Relaxed crystal structures

AgAlSnTe4 (I-4), relaxed in HSE06+D3:
{"group": "I-4", "cell": {"a": 6.123, "c": 11.649}, "sites": [["Ag", "2a", 0, 0, 0], ["Al", "2c", 0, 0.5, 0.25], ["Sn", "2b", 0, 0, 0.5], ["Te", "8g", 0.2323, 0.2655, 0.6446]]}

CdGaAlTe4 (I-4), relaxed in HSE06+D3:
{"group": "I-4", "cell": {"a": 6.079, "c": 11.579}, "sites": [["Cd", "2a", 0, 0, 0], ["Ga", "2b", 0, 0, 0.5], ["Al", "2c", 0, 0.5, 0.25], ["Te", "8g", 0.2211, 0.2513, 0.6405]]}

CuAlGeTe4 (I-4), relaxed in HSE06+D3:
{"group": "I-4", "cell": {"a": 5.841, "c": 11.374}, "sites": [["Cu", "2a", 0, 0, 0], ["Al", "2c", 0, 0.5, 0.25], ["Ge", "2b", 0, 0, 0.5], ["Te", "8g", 0.2272, 0.2724, 0.8651]]}

ZnInAlTe4 (I-4), relaxed in HSE06+D3:
{"group": "I-4", "cell": {"a": 6.05, "c": 11.723}, "sites": [["Zn", "2a", 0, 0, 0], ["In", "2b", 0, 0, 0.5], ["Al", "2c", 0, 0.5, 0.25], ["Te", "8g", 0.2251, 0.2549, 0.8599]]}

CuInSiTe4 (I-4), relaxed in HSE06+D3:
{"group": "I-4", "cell": {"a": 6.112, "c": 11.056}, "sites": [["Cu", "2a", 0, 0, 0], ["In", "2b", 0, 0, 0.5], ["Si", "2c", 0, 0.5, 0.25], ["Te", "8g", 0.2383, 0.232, 0.1408]]}

CuInSiTe4 (I-4), relaxed in HSE06+D3:
{"group": "I-4", "cell": {"a": 5.854, "c": 11.65}, "sites": [["Cu", "2a", 0, 0, 0], ["Si", "2b", 0, 0, 0.5], ["In", "2c", 0, 0.5, 0.25], ["Te", "8g", 0.2921, 0.2219, 0.1262]]}

CuAlSiTe4 (I-4), relaxed in HSE06+D3:
{"group": "I-4", "cell": {"a": 5.804, "c": 11.292}, "sites": [["Cu", "2a", 0, 0, 0], ["Si", "2b", 0, 0, 0.5], ["Al", "2c", 0, 0.5, 0.25], ["Te", "8g", 0.2782, 0.2333, 0.1322]]}
